Relaxed point defects in CdAlAsSe (Pmn21)

Each is one defect in a periodic cell, named by the atoms that it adds and removes. Nearby atoms may have rearranged, and its site needn't be the most stable one. Unless it was free, the lattice is the bulk crystal's, which may come from another functional.

One Se vacancy (Al12As12Cd12Se11, charge +2), relaxed in r2SCAN:
47
Lattice="0 8.3568 -5.9284 0 8.3568 5.9284 12.3073 0 0" pbc="T T T"
Se 2.076 9.453 -4.202
Se 6.156 9.459 -4.2
Se 10.239 9.451 -4.204
Al 2.108 11.55 -2.975
Al 10.2 11.547 -2.973
Al 6.151 11.561 -3.009
Cd 2.056 7.075 -2.914
Cd 6.155 7.071 -2.947
Cd 10.254 7.074 -2.915
As -0.001 3.362 -1.673
As 0.001 11.678 -1.695
As 4.133 3.297 -1.635
As 8.173 3.295 -1.634
As 4.122 11.636 -1.627
As 8.181 11.634 -1.63
Se 4.106 7.242 -1.238
Se 8.205 7.242 -1.24
Se 0.002 7.284 -1.246
Cd 4.133 1.317 0.023
Cd 8.178 1.314 0.024
Al 4.131 5.143 -0.045
Al 8.174 5.143 -0.046
Al 12.305 5.206 -0.046
Cd 0.001 9.64 -0.018
Cd 4.128 9.625 0.017
Cd 8.181 9.624 0.017
Al 4.122 13.481 -0.049
Al 8.185 13.478 -0.05
Cd 0.004 1.691 0.249
Al 0 13.056 0.238
As 2.05 5.003 1.292
As 10.253 4.999 1.293
As 6.155 13.424 1.324
As 6.153 5.086 1.355
As 2.089 13.425 1.35
As 10.218 13.425 1.35
Se 6.155 9.44 1.738
Se 2.032 9.502 1.713
Se 10.276 9.5 1.712
Cd 2.434 7.098 2.69
Cd 9.866 7.096 2.69
Al 6.153 11.555 2.906
Cd 6.151 7.077 3.046
Al 2.095 11.571 2.975
Al 10.211 11.569 2.975
Se 4.044 7.258 4.723
Se 8.259 7.255 4.725

One Se vacancy (Al12As12Cd12Se11, charge -2), loosely relaxed in r2SCAN:
47
Lattice="0 8.3568 -5.9284 0 8.3568 5.9284 12.3073 0 0" pbc="T T T"
Se 1.953 9.509 -4.22
Se 6.148 9.488 -4.249
Se 10.348 9.507 -4.218
Cd 6.152 7.097 -2.97
Al 2.016 11.622 -3.011
Al 6.151 11.589 -2.999
Al 10.29 11.622 -3.012
Cd 2.048 7.169 -2.919
Cd 10.261 7.16 -2.922
As 4.096 3.296 -1.636
As 8.203 3.292 -1.636
As 4.094 11.68 -1.643
As 8.21 11.674 -1.645
As 12.305 11.936 -1.578
As 0 2.95 -1.502
Se 0.001 7.2 -1.188
Se 8.176 7.249 -1.232
Se 4.133 7.254 -1.228
Cd 4.014 1.249 0.015
Cd 8.283 1.244 0.019
Al 0.002 4.97 -0.046
Al 4.1 5.143 -0.012
Al 8.215 5.141 -0.014
Cd 4.136 9.667 0.003
Cd 8.185 9.661 -0.002
Cd 12.305 9.797 -0.03
Al 8.254 13.55 -0.037
Al 4.053 13.556 -0.036
Al 12.299 13.919 0.128
As 2.062 5.102 1.321
As 10.251 5.105 1.326
As 6.151 13.455 1.282
As 6.157 5.105 1.355
As 10.237 13.438 1.425
As 2.065 13.456 1.419
Se 2.075 9.521 1.644
Se 6.161 9.477 1.745
Se 10.237 9.503 1.655
Cd 1.387 7.158 2.946
Al 6.149 11.597 2.928
Cd 10.94 7.149 2.957
Al 1.986 11.544 2.974
Al 10.317 11.531 2.979
Cd 6.157 7.093 3.09
Se 3.879 7.242 4.577
Se 8.437 7.236 4.58
Cd 12.296 8.365 5.759

One Se vacancy (Al12As12Cd12Se11, charge -1, atomic moments summing to 0.5 μB), relaxed in r2SCAN:
47
Lattice="0 8.3568 -5.9284 0 8.3568 5.9284 12.3073 0 0" pbc="T T T"
Se 1.94 9.482 -4.289
Se 6.152 9.481 -4.26
Se 10.369 9.481 -4.29
Cd 6.153 7.1 -2.97
Al 2.019 11.579 -3.028
Al 6.152 11.569 -2.996
Al 10.286 11.579 -3.031
Cd 2.061 7.169 -2.941
Cd 10.248 7.164 -2.945
As 4.086 3.332 -1.622
As 8.218 3.33 -1.622
As 4.086 11.64 -1.646
As 8.22 11.639 -1.648
As 12.305 11.81 -1.6
As 12.306 3.026 -1.51
Se 0 7.187 -1.221
Se 4.123 7.267 -1.231
Se 8.187 7.265 -1.234
Al 4.062 13.532 -0.058
Al 8.244 13.528 -0.057
Cd 4.043 1.262 -0.005
Cd 8.262 1.259 -0.004
Al 12.306 5.016 -0.009
Al 4.087 5.177 0.01
Al 8.223 5.178 0.009
Cd 8.2 9.648 0.037
Cd 4.116 9.651 0.04
Cd 12.304 9.7 -0.012
Al 12.304 13.74 0.05
As 6.152 13.457 1.277
As 2.036 5.132 1.376
As 6.154 5.098 1.362
As 10.271 5.137 1.382
As 2.055 13.46 1.381
As 10.25 13.451 1.382
Se 2.046 9.491 1.706
Se 10.262 9.48 1.714
Se 6.158 9.502 1.767
Al 6.152 11.629 2.948
Al 1.99 11.56 2.971
Al 10.314 11.553 2.972
Cd 1.473 7.147 3.091
Cd 6.154 7.106 3.05
Cd 10.844 7.142 3.106
Se 3.904 7.239 4.585
Se 8.405 7.235 4.588
Cd 12.305 8.658 5.566

One Se vacancy (Al12As12Cd12Se11, charge -3, atomic moments summing to 0.4 μB), loosely relaxed in r2SCAN:
47
Lattice="0 8.3568 -5.9284 0 8.3568 5.9284 12.3073 0 0" pbc="T T T"
Se 1.926 9.524 -4.247
Se 6.155 9.497 -4.234
Se 10.363 9.534 -4.212
Cd 6.156 7.102 -2.966
Cd 2.044 7.181 -2.953
Cd 10.265 7.17 -2.956
Al 2.009 11.632 -3.031
Al 6.15 11.604 -3
Al 10.291 11.646 -3.013
As 4.085 11.692 -1.653
As 4.097 3.28 -1.646
As 8.208 3.283 -1.636
As 8.209 11.696 -1.646
As 12.306 11.944 -1.577
As 12.301 2.962 -1.514
Se 0.001 7.202 -1.208
Se 8.188 7.247 -1.235
Se 4.122 7.253 -1.24
Al 0.001 4.975 -0.052
Cd 4.022 1.244 0.025
Cd 8.301 1.228 0.022
Al 4.089 5.128 -0.027
Al 8.227 5.133 -0.014
Cd 4.122 9.676 -0.002
Cd 8.197 9.671 -0.008
Cd 0.002 9.798 -0.031
Al 4.056 13.551 -0.023
Al 8.253 13.554 -0.023
Al 0.015 13.95 0.088
As 2.056 5.122 1.317
As 6.151 5.098 1.332
As 10.261 5.14 1.334
As 6.15 13.447 1.298
As 2.062 13.438 1.422
As 10.258 13.432 1.407
Se 2.07 9.495 1.648
Se 10.241 9.495 1.647
Se 6.161 9.47 1.729
Al 6.157 11.58 2.923
Al 1.988 11.527 2.964
Al 10.314 11.526 2.961
Cd 1.415 7.127 3.095
Cd 6.148 7.072 3.112
Cd 10.922 7.15 3.094
Se 3.908 7.24 4.616
Se 8.399 7.233 4.596
Cd 12.243 8.321 5.656

One As vacancy (Al12As11Cd12Se12, charge +3), relaxed in r2SCAN:
47
Lattice="0 8.3568 -5.9284 0 8.3568 5.9284 12.3073 0 0" pbc="T T T"
Se 2.01 9.455 -4.211
Se 6.154 9.488 -4.197
Se 10.302 9.454 -4.216
Al 2.553 11.557 -3.35
Al 9.75 11.556 -3.356
Cd 6.153 7.077 -3.022
Al 6.153 11.576 -2.992
Cd 2.175 7.068 -2.916
Cd 10.138 7.067 -2.917
As 12.305 3.281 -1.667
As 4.109 3.317 -1.624
As 8.191 3.316 -1.625
As 4.135 11.663 -1.582
As 8.17 11.665 -1.583
Se 0.003 7.178 -1.334
Se 8.145 7.264 -1.254
Se 4.164 7.263 -1.249
Cd 0.004 1.282 -0.057
Al 12.303 5.097 -0.074
Al 4.137 5.178 -0.053
Al 8.161 5.179 -0.057
Cd 4.135 1.301 0.002
Cd 8.175 1.3 0.001
Cd 4.161 9.603 -0.009
Cd 8.142 9.603 -0.013
Al 4.138 13.568 -0.04
Al 8.165 13.568 -0.038
Al 0.001 13.968 0.397
Cd 0 8.972 0.518
As 2.042 5.141 1.299
As 6.15 5.062 1.339
As 10.255 5.143 1.294
As 2.103 13.402 1.344
As 6.151 13.392 1.325
As 10.204 13.403 1.341
Se 6.154 9.479 1.726
Se 2.169 9.469 1.769
Se 10.137 9.474 1.766
Cd 6.152 7.095 2.933
Al 6.15 11.561 2.941
Cd 2.174 7.071 3.04
Cd 10.131 7.072 3.038
Al 2.066 11.57 2.977
Al 10.236 11.573 2.978
Se 12.306 7.227 4.627
Se 4.159 7.283 4.71
Se 8.147 7.282 4.708

One As vacancy (Al12As11Cd12Se12, charge -3), relaxed in r2SCAN:
47
Lattice="0 8.3568 -5.9284 0 8.3568 5.9284 12.3073 0 0" pbc="T T T"
Se 10.208 9.326 -4.288
Se 6.128 9.486 -4.185
Se 1.904 9.674 -4.009
Cd 10.361 6.918 -3.045
Cd 6.194 7.073 -2.924
Cd 1.982 7.215 -2.924
Al 10.752 11.317 -2.9
Al 6.129 11.582 -2.908
Al 1.342 11.96 -2.678
As 8.326 11.587 -1.71
As 3.961 11.739 -1.679
As 0.016 3.273 -1.604
As 4.104 3.271 -1.581
As 8.227 3.281 -1.631
Se 8.28 7.187 -1.246
Se 4.129 7.274 -1.231
Se 12.25 7.33 -1.206
Cd 11.9 10.343 -0.408
Al 0.382 13.09 -0.286
Cd 0.019 1.186 0.017
Cd 8.169 1.225 -0.02
Al 8.257 5.113 0.028
Al -0.001 5.21 -0.05
Al 4.083 5.17 0.001
Cd 8.234 9.621 0.014
Cd 4.008 9.74 -0.002
Al 8.313 13.38 -0.036
Al 4.156 13.506 -0.002
Cd 3.944 1.318 0.186
As 10.446 13.27 1.198
As 2.03 5.126 1.335
As 6.234 13.4 1.342
As 10.313 4.922 1.384
As 6.158 5.055 1.351
As 2.154 13.498 1.424
Se 1.884 9.576 1.598
Se 6.11 9.47 1.704
Se 10.245 9.372 1.77
Cd 2.033 7.233 2.89
Al 10.293 11.497 2.904
Al 2.067 11.575 2.935
Cd 10.332 6.974 2.996
Cd 6.125 7.082 3.009
Al 6.156 11.552 2.962
Se 0.074 7.111 4.719
Se 8.219 7.157 4.688
Se 4.084 7.3 4.734

One As vacancy (Al12As11Cd12Se12, charge +1), relaxed in r2SCAN:
47
Lattice="0 8.3568 -5.9284 0 8.3568 5.9284 12.3073 0 0" pbc="T T T"
Se 2.012 9.428 -4.178
Se 6.155 9.429 -4.163
Se 10.292 9.422 -4.185
Al 2.282 11.521 -3.097
Al 10 11.519 -3.118
Al 6.15 11.53 -2.97
Cd 6.151 7.03 -2.906
Cd 1.974 7.041 -2.819
Cd 10.339 7.035 -2.825
As 4.091 3.249 -1.617
As 8.211 3.247 -1.624
As -0.001 3.296 -1.623
As 4.123 11.605 -1.541
As 8.174 11.602 -1.541
Se 4.101 7.195 -1.203
Se 8.208 7.193 -1.214
Se 0 7.387 -1.1
Cd 0.014 10.536 -0.503
Cd 0.001 1.221 -0.049
Cd 4.127 1.238 0.033
Cd 8.179 1.233 0.024
Al 4.101 5.096 -0.006
Al 8.195 5.096 -0.014
Al 12.305 5.175 -0.043
Al 4.102 13.533 -0.011
Al 8.207 13.533 -0.015
Cd 8.248 9.549 0.097
Cd 4.054 9.553 0.099
Al 0.005 13.505 0.117
As 6.155 13.403 1.341
As 6.149 5.018 1.36
As 2.023 5.077 1.373
As 10.273 5.079 1.363
As 2.078 13.428 1.386
As 10.235 13.424 1.379
Se 1.863 9.535 1.571
Se 10.446 9.537 1.562
Se 6.153 9.443 1.738
Cd 2.054 7.202 2.901
Cd 10.258 7.204 2.892
Al 2.05 11.512 2.933
Al 10.255 11.511 2.93
Cd 6.152 7.055 2.985
Al 6.151 11.539 2.955
Se 0 7.112 4.643
Se 4.077 7.241 4.663
Se 8.233 7.239 4.654

One As vacancy (Al12As11Cd12Se12, charge -1), relaxed in r2SCAN:
47
Lattice="0 8.3568 -5.9284 0 8.3568 5.9284 12.3073 0 0" pbc="T T T"
Se 2.009 9.421 -4.284
Se 10.305 9.427 -4.27
Se 6.162 9.442 -4.133
Al 1.513 11.527 -3.145
Al 10.823 11.532 -3.135
Cd 6.152 6.993 -2.947
Al 6.158 11.554 -2.918
Cd 1.992 7.124 -2.85
Cd 10.31 7.131 -2.839
As 3.871 11.648 -1.716
As 8.44 11.65 -1.708
As 4.127 3.265 -1.604
As 8.174 3.267 -1.604
As 12.306 3.288 -1.603
Se 4.124 7.226 -1.21
Se 8.18 7.227 -1.203
Se 0.002 7.501 -1.139
Cd 12.305 1.078 -0.129
Al 0.002 5.284 -0.105
Cd 12.292 10.536 -0.056
Al 4.053 13.457 -0.054
Al 4.113 5.122 -0.002
Al 8.202 5.12 0.001
Cd 4.028 9.678 0.001
Cd 8.262 9.681 0.008
Al 8.248 13.46 -0.05
Cd 4.142 1.26 0.056
Cd 8.182 1.262 0.052
Al 12.298 13.243 0.218
As 2.014 5.076 1.283
As 10.3 5.075 1.288
As 6.148 13.368 1.271
As 6.155 5.034 1.379
As 2.102 13.452 1.455
As 10.196 13.462 1.465
Se 1.966 9.484 1.696
Se 6.145 9.468 1.67
Se 10.326 9.487 1.705
Cd 2.047 7.085 2.942
Cd 10.252 7.086 2.943
Al 6.151 11.543 2.922
Cd 6.149 7.097 2.977
Al 2.069 11.531 2.976
Al 10.233 11.536 2.979
Se 12.303 6.902 4.679
Se 4.088 7.234 4.687
Se 8.213 7.237 4.686

One As vacancy (Al12As11Cd12Se12, charge -2, atomic moments summing to 0.4 μB), relaxed in r2SCAN:
47
Lattice="0 8.3568 -5.9284 0 8.3568 5.9284 12.3073 0 0" pbc="T T T"
Se 2.114 9.323 -4.298
Se 10.195 9.342 -4.288
Se 6.154 9.412 -4.163
Al 2.066 11.406 -3.074
Al 10.233 11.428 -3.071
Cd 6.145 7.013 -2.916
Al 6.153 11.504 -2.91
Cd 1.998 7.071 -2.743
Cd 10.301 7.085 -2.74
As 4.105 3.25 -1.6
As 8.202 3.255 -1.601
As 12.305 3.285 -1.586
As 4.082 11.582 -1.603
As 8.223 11.589 -1.599
Cd 0.003 11.553 -1.487
Se 4.155 7.22 -1.144
Se 8.142 7.223 -1.144
Se -0.001 7.366 -1.052
Cd 4.161 1.181 -0.026
Cd 8.148 1.189 -0.024
Cd 12.305 1.198 -0.02
Al 4.089 5.099 0.019
Al 8.215 5.102 0.018
Al 0.001 5.184 -0.037
Al 4.06 13.451 0.004
Al 8.242 13.46 0.007
Cd 4.007 9.618 0.136
Cd 8.307 9.621 0.135
Al 12.298 13.431 0.214
As 6.148 13.372 1.332
As 2.04 5.028 1.368
As 6.151 4.964 1.366
As 10.265 5.041 1.364
As 2.1 13.465 1.497
As 10.196 13.479 1.504
Se 10.442 9.506 1.648
Se 1.879 9.496 1.659
Se 6.159 9.441 1.759
Cd 2.006 7.155 2.927
Cd 10.301 7.169 2.924
Cd 6.154 7.011 2.964
Al 2.046 11.496 2.957
Al 6.154 11.538 2.972
Al 10.262 11.502 2.952
Se 12.305 7.138 4.736
Se 4.096 7.156 4.651
Se 8.213 7.166 4.652

One As vacancy (Al12As11Cd12Se12, charge -4, atomic moments summing to 0.4 μB), loosely relaxed in r2SCAN:
47
Lattice="0 8.3568 -5.9284 0 8.3568 5.9284 12.3073 0 0" pbc="T T T"
Se 10.242 9.438 -4.191
Se 6.128 9.486 -4.201
Se 1.959 9.605 -4.056
Cd 10.35 6.984 -3.046
Cd 1.984 7.15 -2.989
Cd 6.162 7.089 -2.925
Al 6.136 11.573 -2.89
Al 10.814 11.508 -2.761
Al 1.27 11.827 -2.579
As 8.328 11.62 -1.703
As 3.973 11.702 -1.686
As 0.013 3.286 -1.615
As 4.094 3.277 -1.593
As 8.228 3.276 -1.625
Se 4.098 7.249 -1.222
Se 8.251 7.213 -1.248
Se 12.279 7.292 -1.221
Cd 12.117 10.272 -0.465
Al 0.215 13.104 -0.429
Cd 8.234 1.241 0.04
Al 4.047 5.149 0.025
Al 8.252 5.13 0.013
Al 12.304 5.199 -0.039
Cd 4.027 9.722 -0.002
Cd 8.263 9.654 0.015
Al 8.288 13.403 -0.027
Al 4.121 13.459 -0.004
Cd 0.013 1.236 0.052
Cd 3.945 1.272 0.126
As 10.41 13.317 1.214
As 6.153 5.035 1.339
As 2.06 13.446 1.336
As 6.205 13.408 1.35
As 2.002 5.036 1.379
As 10.29 4.968 1.374
Se 10.296 9.418 1.728
Se 1.954 9.52 1.656
Se 6.141 9.467 1.713
Cd 2.013 7.151 2.914
Al 10.292 11.529 2.895
Al 2.058 11.575 2.911
Cd 10.344 7.027 2.975
Cd 6.147 7.059 2.999
Al 6.156 11.555 2.966
Se 0.043 7.208 4.726
Se 4.1 7.243 4.713
Se 8.224 7.184 4.694

One Cd vacancy (Al12As12Cd11Se12, charge -2), relaxed in r2SCAN:
47
Lattice="0 8.3568 -5.9284 0 8.3568 5.9284 12.3073 0 0" pbc="T T T"
Se 1.89 9.504 -4.31
Se 6.157 9.484 -4.25
Se 10.427 9.5 -4.312
Cd 6.158 7.103 -2.959
Cd 2.037 7.194 -3.038
Cd 10.279 7.19 -3.039
Al 2.034 11.507 -3.033
Al 10.277 11.503 -3.035
Al 6.155 11.559 -2.992
As 4.086 3.302 -1.633
As 8.221 3.297 -1.634
As 0 11.64 -1.623
As 4.093 11.649 -1.646
As 8.217 11.646 -1.647
As 0.001 3.092 -1.515
Se 0.004 7.201 -1.255
Se 4.092 7.248 -1.258
Se 8.224 7.245 -1.258
Al 0.001 5.046 -0.093
Al 0 13.55 -0.076
Al 8.225 5.147 -0.023
Al 4.083 5.151 -0.022
Cd 0.003 9.596 0.003
Cd 4.076 9.639 0.019
Cd 8.238 9.636 0.019
Al 4.082 13.503 -0.026
Al 8.225 13.499 -0.026
Cd 3.981 1.291 0.058
Cd 8.333 1.288 0.058
As 2.039 5.073 1.343
As 6.154 5.069 1.33
As 10.269 5.07 1.342
As 2.041 13.427 1.338
As 6.154 13.421 1.327
As 10.266 13.422 1.338
Se 2.051 9.476 1.736
Se 6.156 9.481 1.717
Se 10.263 9.472 1.736
Cd 1.933 7.062 3.039
Cd 6.154 7.082 2.991
Cd 10.374 7.054 3.039
Al 1.959 11.597 2.985
Al 6.153 11.579 2.959
Al 10.35 11.594 2.985
Se 4.093 7.241 4.681
Se 8.215 7.238 4.681
Se 0 7.332 4.802

One Cd vacancy (Al12As12Cd11Se12, charge -1, atomic moments summing to 0.5 μB), relaxed in r2SCAN:
47
Lattice="0 8.3568 -5.9284 0 8.3568 5.9284 12.3073 0 0" pbc="T T T"
Se 1.864 9.516 -4.342
Se 10.453 9.521 -4.347
Se 6.158 9.471 -4.229
Cd 2.052 7.218 -3.052
Cd 10.264 7.223 -3.055
Cd 6.156 7.086 -2.963
Al 2.039 11.489 -3.021
Al 10.272 11.493 -3.022
Al 6.154 11.554 -2.989
As 0.001 3.441 -1.739
As 4.109 3.27 -1.602
As 8.198 3.273 -1.603
As 0.002 11.641 -1.621
As 4.094 11.63 -1.639
As 8.215 11.633 -1.642
Se 0.004 7.204 -1.27
Se 4.087 7.236 -1.269
Se 8.228 7.239 -1.271
Al 0 13.544 -0.071
Al 0.001 5.156 0.039
Al 4.088 5.153 -0.025
Al 8.221 5.157 -0.026
Cd 0.002 9.602 -0.001
Cd 4.103 9.614 0.014
Cd 8.211 9.618 0.011
Al 4.098 13.484 -0.027
Al 8.21 13.487 -0.029
Cd 4.001 1.256 0.085
Cd 8.314 1.26 0.084
As 6.155 5.062 1.327
As 2.044 13.436 1.34
As 6.154 13.398 1.338
As 10.262 13.439 1.34
As 2.061 5.068 1.372
As 10.247 5.071 1.371
Se 2.054 9.438 1.733
Se 10.258 9.442 1.732
Se 6.158 9.46 1.731
Al 2.103 11.552 2.911
Al 10.206 11.556 2.911
Cd 6.153 7.064 2.998
Al 6.154 11.556 2.961
Cd 1.946 7.04 3.084
Cd 10.359 7.044 3.082
Se 4.102 7.228 4.698
Se 8.205 7.231 4.696
Se 0 7.345 4.82

One Al vacancy (Al11As12Cd12Se12, charge -3), loosely relaxed in r2SCAN:
47
Lattice="0 8.3568 -5.9284 0 8.3568 5.9284 12.3073 0 0" pbc="T T T"
Se 2.038 9.476 -4.199
Se 6.155 9.471 -4.196
Se 10.273 9.481 -4.2
Al 2.066 11.652 -3.051
Al 10.238 11.663 -3.062
Al 6.154 11.573 -2.953
Cd 1.906 7.092 -2.875
Cd 6.152 7.065 -2.919
Cd 10.39 7.098 -2.877
As 12.301 11.716 -1.66
As 4.079 3.297 -1.645
As 8.226 3.302 -1.642
As 12.305 3.496 -1.56
As 4.095 11.633 -1.605
As 8.211 11.637 -1.605
Se 4.1 7.211 -1.244
Se 8.203 7.215 -1.242
Se 12.298 7.218 -1.136
Cd 0.002 1.404 -0.076
Cd 0 9.604 -0.146
Cd 4.067 1.297 0.023
Cd 8.243 1.3 0.023
Cd 4.071 9.589 0.021
Cd 8.24 9.594 0.023
Al -0.001 13.537 -0.032
Al 4.085 13.496 -0.004
Al 8.221 13.5 -0.003
Al 4.043 5.117 0.053
Al 8.259 5.12 0.058
As 1.931 5.017 1.202
As 10.38 5.031 1.189
As 6.149 5.043 1.345
As 6.152 13.406 1.346
As 2.043 13.429 1.357
As 10.261 13.435 1.357
Se 2.029 9.449 1.702
Se 6.155 9.458 1.732
Se 10.282 9.453 1.705
Cd 2.043 6.953 2.895
Cd 10.26 6.955 2.894
Cd 6.152 7.052 3.005
Al 1.941 11.53 2.961
Al 10.362 11.535 2.961
Al 6.153 11.554 2.974
Se 4.086 7.236 4.699
Se 8.219 7.239 4.7
Se 12.305 7.273 4.679

One Al vacancy (Al11As12Cd12Se12, charge -2, atomic moments summing to 0.5 μB), relaxed in r2SCAN:
47
Lattice="0 8.3568 -5.9284 0 8.3568 5.9284 12.3073 0 0" pbc="T T T"
Se 2.029 9.459 -4.207
Se 6.152 9.479 -4.215
Se 10.272 9.462 -4.204
Al 2.055 11.59 -3.028
Al 6.153 11.571 -2.974
Al 10.24 11.595 -3.03
Cd 1.891 7.079 -2.86
Cd 6.157 7.074 -2.948
Cd 10.42 7.082 -2.858
As 4.077 3.292 -1.666
As 8.227 3.295 -1.663
As 12.302 11.7 -1.661
As 4.102 11.638 -1.612
As 8.201 11.634 -1.607
As 0.002 3.485 -1.537
Se 4.101 7.219 -1.262
Se 8.21 7.217 -1.261
Se 0.003 7.172 -1.086
Cd 12.303 1.384 -0.072
Cd 0.002 9.581 -0.148
Cd 4.063 1.298 0.016
Cd 8.24 1.298 0.015
Al 4.079 5.126 -0.021
Al 8.237 5.125 -0.012
Cd 4.074 9.601 0.023
Cd 8.24 9.595 0.028
Al 4.074 13.506 -0.012
Al 8.224 13.505 -0.01
Al 12.302 13.518 -0.023
As 2.05 5.031 1.287
As 10.269 5.037 1.289
As 6.154 5.06 1.334
As 6.148 13.41 1.328
As 2.037 13.429 1.362
As 10.26 13.433 1.363
Se 2.026 9.466 1.695
Se 6.154 9.458 1.723
Se 10.291 9.471 1.704
Cd 2.019 7.03 2.916
Cd 10.274 7.036 2.915
Al 6.153 11.556 2.949
Cd 6.151 7.067 2.997
Al 1.94 11.542 2.967
Al 10.366 11.552 2.971
Se 4.084 7.245 4.687
Se 8.213 7.244 4.692
Se 12.302 7.257 4.685

One interstitial Se atom (Al12As12Cd12Se13, charge -2), relaxed in r2SCAN:
49
Lattice="0 8.3568 -5.9284 0 8.3568 5.9284 12.3073 0 0" pbc="T T T"
Se 6.067 9.369 -4.194
Se 2.108 9.57 -4.234
Se 11.179 9.316 -3.053
Al 6.181 11.499 -3.01
Al 10.287 11.586 -3.021
Cd 6.253 7.001 -2.889
Cd 2.039 7.201 -2.921
Al 2.111 11.622 -2.932
Cd 10.219 6.955 -2.808
As 7.999 3.362 -1.981
As 4.039 3.3 -1.732
As 12.219 3.274 -1.602
As 8.216 11.613 -1.639
As 4.15 11.66 -1.605
As 0.084 11.971 -1.606
Se 4.148 7.229 -1.244
Se 8.206 7.037 -1.11
Se 0.122 7.087 -1.106
Cd 7.58 1.182 -0.506
Cd 12.257 9.712 -0.296
Al 4.152 5.114 -0.071
Cd 8.189 9.518 -0.104
Al 8.174 13.475 -0.07
Al 4.029 13.589 -0.103
Cd 4.071 1.305 -0.045
Cd 4.021 9.62 0
Al 0.029 13.715 0.023
Al 8.423 4.74 0.083
Al 0.053 5.072 0.093
Cd 11.991 1.434 0.317
Se 9.371 2.53 0.763
As 6.07 13.522 1.2
As 6.216 4.917 1.253
As 10.233 13.488 1.295
As 2.159 5.056 1.356
As 2.053 13.523 1.374
As 10.406 5.335 1.532
Se 6.106 9.425 1.625
Se 1.925 9.538 1.635
Se 10.288 9.591 1.565
Al 5.995 11.61 2.685
Cd 6.129 6.965 2.835
Cd 1.937 7.155 2.905
Al 1.935 11.608 2.923
Al 10.192 11.608 2.863
Cd 10.455 7.39 3.018
Se 8.196 7.156 4.528
Se 4.07 7.286 4.548
Se 0.061 7.502 4.843

One interstitial Se atom (Al12As12Cd12Se13, charge -1, atomic moments summing to 0.6 μB), loosely relaxed in r2SCAN:
49
Lattice="0 8.3568 -5.9284 0 8.3568 5.9284 12.3073 0 0" pbc="T T T"
Se 6.045 9.369 -4.168
Se 2.092 9.564 -4.225
Se 11.001 9.297 -3.295
Al 6.154 11.501 -2.998
Al 2.084 11.629 -2.957
Al 10.278 11.63 -3.012
Cd 6.213 6.989 -2.883
Cd 2.05 7.192 -2.935
Cd 10.152 6.903 -2.81
As 8.059 3.355 -1.876
As 4.055 3.306 -1.698
As 8.207 11.615 -1.657
As 12.269 3.347 -1.627
As 4.121 11.666 -1.612
As 0.047 11.887 -1.612
Se 0.062 7.197 -1.173
Se 4.125 7.242 -1.232
Se 8.175 7.083 -1.1
Cd 7.549 1.122 -0.435
Cd 12.284 9.716 -0.181
Al 4.14 5.13 -0.059
Cd 8.194 9.56 -0.075
Al 8.179 13.464 -0.069
Al 4.059 13.577 -0.089
Cd 4.062 1.302 -0.031
Cd 4.052 9.639 0.012
Al 0.03 13.666 0.014
Al 8.371 4.853 0.087
Al 0.049 5.155 0.053
Cd 12.137 1.409 0.164
Se 9.48 2.408 0.665
As 6.102 13.481 1.237
As 6.196 4.922 1.275
As 2.131 5.089 1.347
As 10.235 13.457 1.288
As 2.067 13.524 1.354
As 10.383 5.315 1.496
Se 10.276 9.584 1.609
Se 6.13 9.441 1.66
Se 1.969 9.545 1.667
Cd 6.132 6.978 2.843
Al 6.026 11.598 2.765
Cd 1.997 7.162 2.926
Al 1.983 11.633 2.914
Al 10.226 11.611 2.889
Cd 10.41 7.361 3.013
Se 8.189 7.142 4.538
Se 4.104 7.286 4.581
Se 0.06 7.431 4.789

One interstitial As atom (Al12As13Cd12Se12, charge +1), loosely relaxed in r2SCAN:
49
Lattice="0 8.3568 -5.9284 0 8.3568 5.9284 12.3073 0 0" pbc="T T T"
Se 10.472 8.919 -4.342
Se 2.092 9.397 -4.246
Se 6.115 9.568 -4.226
Cd 1.977 7.028 -2.981
Cd 5.938 7.17 -3.044
Al 2.09 11.463 -3.019
Al 6.008 11.675 -3.046
Al 10.748 10.765 -2.922
Cd 10.251 6.74 -2.847
As 4.085 3.328 -1.656
As 12.245 3.25 -1.626
As 8.177 3.385 -1.629
As 4.048 11.663 -1.621
As 7.995 11.843 -1.611
Se 8.072 7.389 -1.466
As 0.177 11.454 -1.494
Se 12.281 7.172 -1.209
Se 3.983 7.278 -1.248
Al 8.049 5.374 -0.16
Cd 0.155 1.15 -0.124
Al 4.015 5.177 -0.059
Cd 8.27 9.676 -0.086
Cd 4.119 1.308 -0.044
Al 12.272 5.086 -0.007
Cd 4.119 9.652 0.016
Al 12.26 13.433 -0.027
Al 4.043 13.513 -0.034
Al 8.124 13.677 0.018
Cd 8.283 1.464 0.163
Cd 0.123 9.455 0.186
As 10.125 5.594 1.169
As 1.995 4.963 1.332
As 6.048 5.196 1.29
As 10.197 13.294 1.259
As 1.991 13.368 1.323
As 6.077 13.458 1.332
Se 6.226 9.544 1.651
Se 10.237 9.478 1.696
Se 2.156 9.415 1.827
As 9.027 3.642 2.067
Al 10.197 11.54 2.928
Al 6.14 11.604 2.924
Cd 2.092 6.967 2.953
Cd 6.102 7.182 2.957
Al 2.023 11.554 2.963
Cd 10.144 7.249 3.161
Se 0.019 7.107 4.614
Se 4.072 7.248 4.694
Se 8.089 7.403 4.764
